Relaxed structures: P63/mmc GaS(0001) on P-3m1 ThCu2P2(0001)

4 cells of GaS(0001) on 3 of ThCu2P2(0001), with [2-1-10] along [1-100]; the film is strained by −3.2% and −3.2% in the plane and +2.1% along its normal. The learned potential PET-MAD placed the film on the substrate, for up to three pairs of terminations. DFT then relaxed up to 6 Å on each side of the interface, with the rest of the substrate held and the rest of the film rigid, and the same atoms of each slab alone.

The interface (24 Cu, 24 Ga, 24 P, 24 S and 12 Th atoms), relaxed in r2SCAN+rVV10:
108
Lattice="0 6.9245 0 -5.9967 -3.4622 0 0 0 60.48" pbc="T T F"
Cu -4.002 -2.31 6.831
Cu -2.003 1.153 6.831
Cu -0.004 4.615 6.831
P -2.003 -1.155 7.051
P -4.002 2.308 7.051
P -0.004 2.308 7.051
Th -4.002 0 8.838
Th -0.004 0 8.838
Th -2.003 3.462 8.838
P -3.999 -2.308 10.565
P -2.001 1.154 10.565
P -0.002 4.616 10.565
Cu -1.999 -1.154 11.205
Cu -3.998 2.308 11.205
Cu 0 2.308 11.205
Cu -3.998 -2.308 12.964
Cu -1.999 1.154 12.964
Cu 0 4.616 12.964
P -1.999 -1.154 13.58
P -3.998 2.308 13.58
P 0 2.308 13.58
Th -3.998 0 15.322
Th 0 0 15.322
Th -1.999 3.462 15.322
P -3.998 -2.308 17.064
P -1.999 1.154 17.064
P 0 4.616 17.064
Cu -1.999 -1.154 17.68
Cu -3.998 2.308 17.68
Cu 0 2.308 17.68
Cu -3.998 -2.308 19.439
Cu -1.999 1.154 19.439
Cu 0 4.616 19.439
P -1.999 -1.154 20.055
P -3.998 2.308 20.055
P 0 2.308 20.055
Th -3.998 0 21.797
Th 0 0 21.797
Th -1.999 3.462 21.797
P -3.998 -2.308 23.539
P -1.999 1.154 23.539
P 0 4.616 23.539
Cu -1.999 -1.154 24.155
Cu -3.998 2.308 24.155
Cu 0 2.308 24.155
Cu -4.041 -2.333 25.914
Cu -2.039 1.134 25.913
Cu -0.037 4.592 25.914
P -4.036 2.285 26.525
P -0.039 2.285 26.525
P -2.038 5.746 26.52
Th -4.026 -0.029 28.27
Th -2.036 3.447 28.272
Th -0.048 6.896 28.27
P -4.03 -2.327 30.029
P -2.036 1.115 30.03
P -0.043 4.597 30.03
Cu -4.035 2.285 30.333
Cu -0.038 2.285 30.343
Cu -2.037 5.735 30.559
S -2.033 5.561 33.127
S -5.018 0.336 33.214
S -2.037 2.111 33.238
S -5.042 3.792 33.214
Ga -4.021 -1.399 34.322
Ga -1.046 0.352 34.321
Ga -1.027 3.844 34.321
Ga -4.038 2.073 34.357
Ga -4.026 -1.387 36.76
Ga -1.036 0.345 36.753
Ga -4.031 2.078 36.774
Ga -1.032 3.818 36.755
S -5.03 0.348 37.884
S -2.032 2.079 37.884
S -5.03 3.81 37.884
S -2.032 5.542 37.884
S -4.034 -1.411 41.112
S -1.035 0.32 41.112
S -4.034 2.052 41.112
S -1.035 3.783 41.112
Ga -5.032 0.321 42.239
Ga -2.034 2.052 42.239
Ga -5.032 3.783 42.239
Ga -2.034 5.514 42.239
Ga -5.035 0.319 44.673
Ga -2.037 2.05 44.673
Ga -5.035 3.781 44.673
Ga -2.037 5.512 44.673
S -4.036 -1.412 45.798
S -1.038 0.319 45.798
S -4.036 2.051 45.798
S -1.038 3.782 45.798
S -5.035 0.344 48.999
S -2.037 2.076 48.999
S -5.035 3.807 48.999
S -2.037 5.538 48.999
Ga -4.035 -1.388 50.126
Ga -1.037 0.343 50.126
Ga -4.035 2.075 50.126
Ga -1.037 3.806 50.126
Ga -4.043 -1.388 52.565
Ga -1.044 0.343 52.565
Ga -4.043 2.074 52.565
Ga -1.044 3.805 52.565
S -5.042 0.343 53.695
S -2.044 2.074 53.695
S -5.042 3.805 53.695
S -2.044 5.536 53.695

The strained slab of P63/mmc GaS(0001) alone (24 Ga and 24 S atoms), relaxed in r2SCAN+rVV10:
48
Lattice="0 6.9245 0 -5.9967 -3.4622 0 0 0 33.6" pbc="T T F"
S -5.035 0.333 6.545
S -2.037 2.064 6.545
S -5.035 3.795 6.545
S -2.037 5.526 6.545
Ga -4.035 -1.399 7.675
Ga -1.037 0.332 7.675
Ga -4.035 2.063 7.675
Ga -1.037 3.794 7.675
Ga -4.027 -1.398 10.115
Ga -1.028 0.333 10.115
Ga -4.027 2.064 10.115
Ga -1.028 3.795 10.115
S -5.027 0.334 11.243
S -2.029 2.065 11.243
S -5.027 3.796 11.243
S -2.029 5.527 11.243
S -4.03 -1.425 14.472
S -1.032 0.306 14.472
S -4.03 2.037 14.472
S -1.032 3.768 14.472
Ga -5.029 0.307 15.599
Ga -2.031 2.038 15.599
Ga -5.029 3.769 15.599
Ga -2.031 5.5 15.599
Ga -5.032 0.304 18.033
Ga -2.034 2.035 18.033
Ga -5.032 3.767 18.033
Ga -2.034 5.498 18.033
S -4.033 -1.426 19.158
S -1.034 0.305 19.158
S -4.033 2.036 19.158
S -1.034 3.767 19.158
S -5.032 0.33 22.358
S -2.034 2.061 22.358
S -5.032 3.792 22.358
S -2.034 5.523 22.358
Ga -4.032 -1.402 23.485
Ga -1.034 0.329 23.485
Ga -4.032 2.06 23.485
Ga -1.034 3.791 23.485
Ga -4.04 -1.403 25.924
Ga -1.041 0.328 25.924
Ga -4.04 2.059 25.924
Ga -1.041 3.791 25.924
S -5.039 0.329 27.055
S -2.041 2.06 27.055
S -5.039 3.791 27.055
S -2.041 5.522 27.055
